Relaxed structures: ZnSe/Al0.25Ga0.75As on Ge(110)

Each layer is strained to the substrate's lattice, and an alloy is one quasirandom cell.

A superlattice of the two layers (Al8As32Ga24Se32Zn32), relaxed in r2SCAN:
128
Lattice="7.9903 0 0 0 11.3 0 0 0 31.9691" pbc="T T T"
Zn 0.002 5.647 0.934
Zn 3.997 5.647 0.935
Zn 0.001 11.297 0.935
Zn 3.997 11.297 0.935
Se 1.999 4.19 0.995
Se 5.994 4.191 0.996
Se 1.999 9.84 0.996
Se 5.994 9.84 0.994
Se 0.001 1.335 2.997
Se 3.996 1.335 2.997
Zn 1.998 2.745 2.988
Zn 5.993 2.744 2.989
Se 0.001 6.985 2.997
Se 3.996 6.985 2.997
Zn 1.998 8.394 2.988
Zn 5.993 8.395 2.988
Se 1.997 4.166 4.983
Se 5.992 4.166 4.983
Zn 0 5.581 4.994
Zn 3.995 5.581 4.994
Se 1.997 9.816 4.982
Se 5.992 9.816 4.982
Zn 0 11.23 4.994
Zn 3.995 11.23 4.994
Se 3.994 1.342 6.993
Se 7.989 1.342 6.993
Zn 1.996 2.757 6.985
Zn 5.991 2.757 6.985
Se 3.994 6.992 6.993
Se 7.989 6.992 6.993
Zn 1.996 8.407 6.985
Zn 5.991 8.407 6.985
Se 1.995 4.167 8.984
Se 5.991 4.167 8.984
Zn 3.993 5.582 8.993
Zn 7.988 5.582 8.993
Se 1.996 9.817 8.984
Se 5.991 9.817 8.984
Zn 3.993 11.232 8.992
Zn 7.988 11.231 8.992
Se 3.993 1.341 10.993
Se 7.988 1.341 10.994
Zn 1.996 2.755 10.982
Zn 5.99 2.755 10.982
Se 3.993 6.991 10.994
Se 7.988 6.991 10.994
Zn 1.996 8.405 10.982
Zn 5.99 8.405 10.982
Se 1.996 4.161 12.976
Se 5.991 4.162 12.975
Zn 3.993 5.571 12.988
Zn 7.989 5.571 12.99
Se 1.997 9.81 12.977
Se 5.989 9.81 12.978
Zn 3.993 11.22 12.986
Zn 7.988 11.211 12.98
Se 3.995 1.364 14.976
Se 7.989 1.374 14.971
Zn 2.01 2.833 15.039
Zn 5.979 2.833 15.036
Se 3.993 7.017 14.975
Se 7.989 7.021 14.975
Zn 1.999 8.475 15.042
Zn 5.986 8.473 15.042
Al 0.001 0.028 17.003
As 1.998 4.272 16.968
As 5.992 4.27 16.966
Ga 3.997 5.652 17.045
Ga 7.988 5.65 17.041
As 1.986 9.929 16.961
As 6.004 9.927 16.957
Ga 3.996 11.286 17.045
As 0 1.49 18.959
As 3.995 1.493 18.969
Al 1.996 2.899 18.978
Al 5.995 2.899 18.977
As 0.002 7.144 18.97
As 3.994 7.148 18.971
Al 1.996 8.56 18.968
Ga 5.994 8.557 18.969
Ga 0.001 0.075 20.963
Ga 3.996 0.071 20.967
As 2 4.311 20.972
As 5.992 4.309 20.973
Ga 3.997 5.725 20.966
Ga 7.989 5.722 20.967
As 1.998 9.959 20.973
As 5.994 9.959 20.974
As 0 1.486 22.961
As 3.997 1.488 22.961
Ga 1.998 2.902 22.967
Ga 5.994 2.902 22.967
As 0.001 7.138 22.96
As 3.996 7.138 22.96
Ga 1.999 8.55 22.968
Ga 5.992 8.547 22.968
Al 0.002 0.073 24.957
Ga 3.997 0.068 24.954
As 1.999 4.308 24.969
As 5.994 4.307 24.968
Ga 0 5.722 24.952
Ga 3.998 5.722 24.952
As 1.996 9.959 24.967
As 5.997 9.959 24.964
As 0.001 1.485 26.952
As 3.996 1.485 26.952
Al 1.999 2.893 26.965
Al 5.994 2.893 26.966
As 0.004 7.133 26.952
As 3.994 7.131 26.954
Al 2.001 8.546 26.962
Ga 5.992 8.54 26.96
Ga 0.001 0.081 28.96
Ga 3.997 0.081 28.957
As 1.999 4.316 28.96
As 5.994 4.314 28.961
Ga 0 5.732 28.958
Ga 3.998 5.732 28.96
As 1.999 9.964 28.96
As 5.994 9.964 28.958
Ga 1.999 2.824 30.891
Ga 5.994 2.825 30.892
Ga 1.999 8.475 30.891
Ga 5.994 8.474 30.889
As 0.001 1.443 30.978
As 3.997 1.443 30.977
As 0.001 7.094 30.976
As 3.997 7.094 30.977
